Relaxed crystal structures

Sc10Pb4C3 (I4/mmm), relaxed in r2SCAN:
{"group": "I4/mmm", "cell": {"a": 4.523, "c": 33.193}, "sites": [["Sc", "4c", 0, 0.5, 0], ["Sc", "4e", 0, 0, 0.0686], ["Sc", "4e", 0, 0, 0.2063], ["Sc", "8g", 0, 0.5, 0.1373], ["Pb", "4e", 0, 0, 0.2978], ["Pb", "4e", 0, 0, 0.4316], ["C", "2a", 0, 0, 0], ["C", "4e", 0, 0, 0.1376]]}

Y10Pb4C3 (I4/mmm), relaxed in r2SCAN:
{"group": "I4/mmm", "cell": {"a": 4.88, "c": 35.486}, "sites": [["Y", "4c", 0, 0.5, 0], ["Y", "4e", 0, 0, 0.0692], ["Y", "4e", 0, 0, 0.2094], ["Y", "8g", 0, 0.5, 0.1383], ["Pb", "4e", 0, 0, 0.2992], ["Pb", "4e", 0, 0, 0.4312], ["C", "2a", 0, 0, 0], ["C", "4e", 0, 0, 0.1396]]}

Y10C3Bi4 (I4/mmm), relaxed in r2SCAN:
{"group": "I4/mmm", "cell": {"a": 4.886, "c": 35.517}, "sites": [["Y", "4c", 0, 0.5, 0], ["Y", "4e", 0, 0, 0.069], ["Y", "4e", 0, 0, 0.2072], ["Y", "8g", 0, 0.5, 0.1369], ["C", "2a", 0, 0, 0], ["C", "4e", 0, 0, 0.1399], ["Bi", "4e", 0, 0, 0.2984], ["Bi", "4e", 0, 0, 0.4313]]}

Sc10C3Bi4 (I4/mmm), relaxed in r2SCAN:
{"group": "I4/mmm", "cell": {"a": 4.538, "c": 33.305}, "sites": [["Sc", "4c", 0, 0.5, 0], ["Sc", "4e", 0, 0, 0.0685], ["Sc", "4e", 0, 0, 0.2042], ["Sc", "8g", 0, 0.5, 0.1366], ["C", "2a", 0, 0, 0], ["C", "4e", 0, 0, 0.1375], ["Bi", "4e", 0, 0, 0.2968], ["Bi", "4e", 0, 0, 0.4316]]}

Y10Sn4C3 (I4/mmm), relaxed in r2SCAN:
{"group": "I4/mmm", "cell": {"a": 4.858, "c": 35.298}, "sites": [["Y", "4c", 0, 0.5, 0], ["Y", "4e", 0, 0, 0.0694], ["Y", "4e", 0, 0, 0.2102], ["Y", "8g", 0, 0.5, 0.1385], ["Sn", "4e", 0, 0, 0.2999], ["Sn", "4e", 0, 0, 0.4313], ["C", "2a", 0, 0, 0], ["C", "4e", 0, 0, 0.1398]]}

Y10C3Sb4 (I4/mmm), relaxed in r2SCAN:
{"group": "I4/mmm", "cell": {"a": 4.838, "c": 35.068}, "sites": [["Y", "4c", 0, 0.5, 0], ["Y", "4e", 0, 0, 0.0693], ["Y", "4e", 0, 0, 0.2092], ["Y", "8g", 0, 0.5, 0.1374], ["C", "2a", 0, 0, 0], ["C", "4e", 0, 0, 0.1406], ["Sb", "4e", 0, 0, 0.2992], ["Sb", "4e", 0, 0, 0.4311]]}

Y10Tl4C3 (I4/mmm), relaxed in r2SCAN:
{"group": "I4/mmm", "cell": {"a": 4.907, "c": 34.946}, "sites": [["Y", "4c", 0, 0.5, 0], ["Y", "4e", 0, 0, 0.0704], ["Y", "4e", 0, 0, 0.2122], ["Y", "8g", 0, 0.5, 0.1398], ["Tl", "4e", 0, 0, 0.3013], ["Tl", "4e", 0, 0, 0.4309], ["C", "2a", 0, 0, 0], ["C", "4e", 0, 0, 0.1412]]}
